Relaxed structures: R32 Ni3S2(10-11) on R-3m Bi4Te3(10-11)

8 cells of Ni3S2(10-11) on 2 of Bi4Te3(10-11), with [2-1-1-3] along [1-210]; the film is strained by +1.1% and −2.7% in the plane and +1.0% along its normal. The learned potential PET-MAD placed the film on the substrate, for up to three pairs of terminations. DFT then relaxed up to 6 Å on each side of the interface, with the rest of the substrate held and the rest of the film rigid, and the same atoms of each slab alone.

The interface (48 Bi, 72 Ni, 48 S and 36 Te atoms), relaxed in r2SCAN+rVV10:
204
Lattice="-8.9078 0 0 -2.2269 -14.2819 0 0 0 48" pbc="T T F"
Te -6.688 -5.812 6.568
Te -2.234 -5.812 6.568
Bi -8.912 -4.21 7.642
Bi -4.458 -4.21 7.642
Bi -8.912 -10.325 8.498
Bi -4.458 -10.325 8.498
Te -6.685 -1.741 8.819
Te -2.231 -1.741 8.819
Bi -6.681 -8.414 9.325
Bi -2.227 -8.414 9.325
Bi -6.689 -14.108 9.86
Bi -2.236 -14.108 9.86
Te -8.908 -5.352 10.41
Te -4.454 -5.352 10.41
Te -8.913 -12.113 10.957
Te -4.459 -12.113 10.957
Bi -6.68 -3.451 11.415
Bi -2.226 -3.451 11.415
Bi -6.68 -9.479 12.188
Bi -2.226 -9.479 12.188
Te -8.908 -1.389 12.617
Te -4.454 -1.389 12.617
Bi -8.908 -7.654 13.183
Bi -4.454 -7.654 13.183
Bi -8.908 -13.556 13.717
Bi -4.454 -13.556 13.717
Te -6.681 -4.962 14.231
Te -2.227 -4.962 14.231
Te -6.681 -11.75 14.845
Te -2.227 -11.75 14.845
Bi -8.908 -3.157 15.359
Bi -4.454 -3.157 15.359
Bi -8.908 -9.059 15.892
Bi -4.454 -9.059 15.892
Te -6.681 -1.042 16.459
Te -2.227 -1.042 16.459
Bi -6.681 -7.307 17.025
Bi -2.227 -7.307 17.025
Bi -6.681 -13.209 17.558
Bi -2.227 -13.209 17.558
Te -8.908 -4.615 18.072
Te -4.454 -4.615 18.072
Te -8.908 -11.403 18.686
Te -4.454 -11.403 18.686
Bi -6.681 -2.809 19.2
Bi -2.227 -2.809 19.2
Bi -6.681 -8.711 19.734
Bi -2.227 -8.711 19.734
Te -8.908 -0.695 20.3
Te -4.454 -0.695 20.3
Bi -8.908 -6.959 20.866
Bi -4.454 -6.959 20.866
Bi -8.908 -12.862 21.4
Bi -4.454 -12.862 21.4
Te -6.681 -4.268 21.914
Te -2.227 -4.268 21.914
Te -6.681 -11.056 22.527
Te -2.227 -11.056 22.527
Bi -8.908 -2.462 23.042
Bi -4.454 -2.462 23.042
Bi -8.908 -8.364 23.575
Bi -4.454 -8.364 23.575
Te -6.681 -0.347 24.141
Te -2.227 -0.347 24.141
Bi -2.221 -6.454 24.451
Bi -6.669 -6.596 24.675
Bi -2.182 -12.664 25.275
Bi -6.735 -12.549 25.314
Te -4.564 -3.941 25.698
Te -8.999 -3.817 25.686
Te -4.36 -10.815 26.265
Te -8.961 -10.688 26.324
Bi -2.485 -2.019 27.107
Bi -6.799 -2.751 27.351
Bi -5.548 -7.37 27.478
Bi -1.29 -6.265 27.489
Te -0.064 -0.171 27.852
Te -4.611 -0.1 28.372
Bi -3.448 -4.473 28.831
Bi -4.444 -12.51 28.884
Bi -7.413 -5.448 28.876
Bi -10.007 -11.094 29.173
Te -6.301 -9.8 29.237
Te -2.365 -8.347 29.18
Ni -8.19 -10.593 30.939
Ni -4.565 -0.098 31.09
Ni -3.171 -12.506 31.237
Ni -1.34 -7.281 31.229
Ni -2.836 -3.646 31.222
S -6.54 -3.164 31.229
S -2.873 -1.468 31.244
S -10.453 -13.941 31.254
S -6.797 -12.226 31.333
Ni -4.968 -9.036 31.262
S -8.463 -8.454 31.34
S -4.894 -6.798 31.32
Ni -6.491 -5.354 31.282
S -1.226 -5.053 31.306
Ni -8.198 -1.813 31.309
S -3.246 -10.377 31.425
Ni -8.646 -13.03 32.151
Ni -10.218 -9.559 32.214
Ni -4.705 -2.356 32.176
Ni -1.119 -0.555 32.24
Ni -5.026 -11.318 32.326
Ni -6.688 -7.656 32.321
Ni -3.077 -5.916 32.252
Ni -8.331 -4.115 32.25
S -5.547 -0.553 33.199
Ni -10.824 -13.063 33.307
S -4.177 -13.092 33.3
S -9.463 -11.292 33.313
Ni -7.264 -11.237 33.268
S -5.87 -9.479 33.329
Ni -8.923 -7.68 33.337
S -2.235 -7.702 33.281
S -7.52 -5.868 33.305
Ni -5.262 -5.886 33.346
S -3.884 -4.111 33.271
Ni -1.634 -4.136 33.325
S -9.177 -2.341 33.268
Ni -6.898 -2.335 33.326
Ni -3.336 -0.567 33.264
Ni -3.61 -9.469 33.351
Ni -4.719 -0.078 35.246
S -10.475 -13.944 35.336
Ni -3.323 -12.583 35.278
S -6.87 -12.152 35.329
Ni -8.612 -10.79 35.286
S -3.24 -10.37 35.347
Ni -5 -9.008 35.302
S -8.535 -8.575 35.341
Ni -1.388 -7.221 35.288
S -4.909 -6.795 35.342
Ni -6.665 -5.429 35.294
S -1.295 -5.011 35.34
Ni -3.043 -3.646 35.278
S -6.58 -3.216 35.334
Ni -8.332 -1.869 35.276
S -2.973 -1.433 35.32
Ni -8.699 -13.045 36.325
Ni -5.08 -11.26 36.325
Ni -10.369 -9.475 36.325
Ni -6.75 -7.69 36.325
Ni -3.131 -5.904 36.325
Ni -8.42 -4.119 36.325
Ni -4.801 -2.334 36.325
Ni -1.183 -0.549 36.325
S -4.263 -13.038 37.325
S -9.552 -11.252 37.325
S -5.933 -9.467 37.325
S -2.315 -7.682 37.325
S -7.604 -5.897 37.325
S -3.985 -4.112 37.325
S -0.366 -2.326 37.325
S -5.655 -0.541 37.325
Ni -10.929 -13.024 37.355
Ni -7.31 -11.239 37.355
Ni -3.691 -9.454 37.355
Ni -8.98 -7.668 37.355
Ni -5.361 -5.883 37.355
Ni -1.743 -4.098 37.355
Ni -7.032 -2.313 37.355
Ni -3.413 -0.527 37.355
Ni -3.444 -12.547 39.303
Ni -8.733 -10.762 39.303
Ni -5.115 -8.977 39.303
Ni -1.496 -7.192 39.303
Ni -6.785 -5.406 39.303
Ni -3.166 -3.621 39.303
Ni -8.455 -1.836 39.303
Ni -4.836 -0.051 39.303
S -10.563 -13.895 39.373
S -6.945 -12.11 39.373
S -3.326 -10.325 39.373
S -8.615 -8.539 39.373
S -4.996 -6.754 39.373
S -1.377 -4.969 39.373
S -6.666 -3.184 39.373
S -3.048 -1.399 39.373
Ni -8.752 -12.999 40.409
Ni -5.133 -11.214 40.409
Ni -1.514 -9.428 40.409
Ni -6.803 -7.643 40.409
Ni -3.185 -5.858 40.409
Ni -8.474 -4.073 40.409
Ni -4.855 -2.288 40.409
Ni -1.236 -0.502 40.409
Ni -2.098 -12.843 41.288
Ni -7.387 -11.058 41.288
Ni -3.768 -9.273 41.288
Ni -9.057 -7.487 41.288
Ni -5.438 -5.702 41.288
Ni -1.819 -3.917 41.288
Ni -7.108 -2.132 41.288
Ni -3.49 -0.347 41.288
S -4.272 -12.999 41.419
S -9.561 -11.214 41.419
S -5.942 -9.428 41.419
S -2.323 -7.643 41.419
S -7.612 -5.858 41.419
S -3.993 -4.073 41.419
S -0.375 -2.288 41.419
S -5.664 -0.502 41.419

The strained slab of R32 Ni3S2(10-11) alone (72 Ni and 48 S atoms), relaxed in r2SCAN+rVV10:
120
Lattice="-8.9078 0 0 -2.2269 -14.2819 0 0 0 24" pbc="T T F"
S -10.486 -13.916 6.89
S -6.867 -12.131 6.89
S -3.248 -10.346 6.89
S -8.537 -8.561 6.89
S -4.919 -6.775 6.89
S -1.3 -4.99 6.89
S -6.589 -3.205 6.89
S -2.97 -1.42 6.89
Ni -3.194 -12.501 7.018
Ni -8.483 -10.716 7.018
Ni -4.864 -8.93 7.018
Ni -1.246 -7.145 7.018
Ni -6.535 -5.36 7.018
Ni -2.916 -3.575 7.018
Ni -8.205 -1.789 7.018
Ni -4.586 -0.004 7.018
Ni -8.672 -13.053 7.903
Ni -5.053 -11.268 7.903
Ni -10.342 -9.483 7.903
Ni -6.723 -7.698 7.903
Ni -3.105 -5.912 7.903
Ni -8.394 -4.127 7.903
Ni -4.775 -2.342 7.903
Ni -1.156 -0.557 7.903
S -4.211 -13.06 8.942
S -9.5 -11.275 8.942
S -5.881 -9.49 8.942
S -2.262 -7.705 8.942
S -7.551 -5.919 8.942
S -3.932 -4.134 8.942
S -9.222 -2.349 8.942
S -5.603 -0.564 8.942
Ni -10.85 -13.071 9.003
Ni -7.231 -11.286 9.003
Ni -3.612 -9.501 9.003
Ni -8.901 -7.715 9.003
Ni -5.283 -5.93 9.003
Ni -1.664 -4.145 9.003
Ni -6.953 -2.36 9.003
Ni -3.334 -0.574 9.003
Ni -3.353 -12.589 10.948
Ni -8.642 -10.804 10.948
Ni -5.023 -9.019 10.948
Ni -1.404 -7.234 10.948
Ni -6.693 -5.448 10.948
Ni -3.074 -3.663 10.948
Ni -8.363 -1.878 10.948
Ni -4.745 -0.093 10.948
S -10.51 -13.948 11.005
S -6.891 -12.163 11.005
S -3.273 -10.378 11.005
S -8.562 -8.593 11.005
S -4.943 -6.807 11.005
S -1.324 -5.022 11.005
S -6.613 -3.237 11.005
S -2.994 -1.452 11.005
Ni -8.729 -13.058 11.993
Ni -5.11 -11.272 11.993
Ni -1.491 -9.487 11.993
Ni -6.78 -7.702 11.993
Ni -3.161 -5.917 11.993
Ni -8.45 -4.131 11.993
Ni -4.832 -2.346 11.993
Ni -1.213 -0.561 11.993
S -4.293 -13.05 12.994
Ni -2.051 -13.036 13.023
S -9.582 -11.265 12.994
Ni -7.34 -11.251 13.023
S -5.964 -9.479 12.994
Ni -3.721 -9.466 13.023
Ni -9.011 -7.681 13.023
S -2.345 -7.694 12.994
S -7.634 -5.909 12.994
Ni -5.392 -5.895 13.023
S -4.015 -4.124 12.994
Ni -1.773 -4.11 13.023
Ni -7.062 -2.325 13.023
S -0.396 -2.339 12.994
S -5.685 -0.553 12.994
Ni -3.443 -0.54 13.023
S -10.594 -13.907 15.041
Ni -3.475 -12.56 14.972
S -6.975 -12.122 15.041
Ni -8.764 -10.774 14.972
S -3.356 -10.337 15.041
Ni -5.145 -8.989 14.972
S -8.645 -8.552 15.041
Ni -1.526 -7.204 14.972
S -5.026 -6.767 15.041
Ni -6.815 -5.419 14.972
S -1.408 -4.981 15.041
Ni -3.196 -3.634 14.972
S -6.697 -3.196 15.041
Ni -8.485 -1.848 14.972
S -3.078 -1.411 15.041
Ni -4.866 -0.063 14.972
Ni -8.782 -13.011 16.077
Ni -5.163 -11.226 16.077
Ni -1.545 -9.441 16.077
Ni -6.834 -7.656 16.077
Ni -3.215 -5.87 16.077
Ni -8.504 -4.085 16.077
Ni -4.885 -2.3 16.077
Ni -1.266 -0.515 16.077
Ni -2.128 -12.855 16.956
Ni -7.417 -11.07 16.956
Ni -3.798 -9.285 16.956
Ni -9.087 -7.5 16.956
Ni -5.468 -5.715 16.956
Ni -1.85 -3.929 16.956
Ni -7.139 -2.144 16.956
Ni -3.52 -0.359 16.956
S -4.302 -13.011 17.088
S -9.591 -11.226 17.088
S -5.972 -9.441 17.088
S -2.353 -7.656 17.088
S -7.642 -5.87 17.088
S -4.024 -4.085 17.088
S -0.405 -2.3 17.088
S -5.694 -0.515 17.088
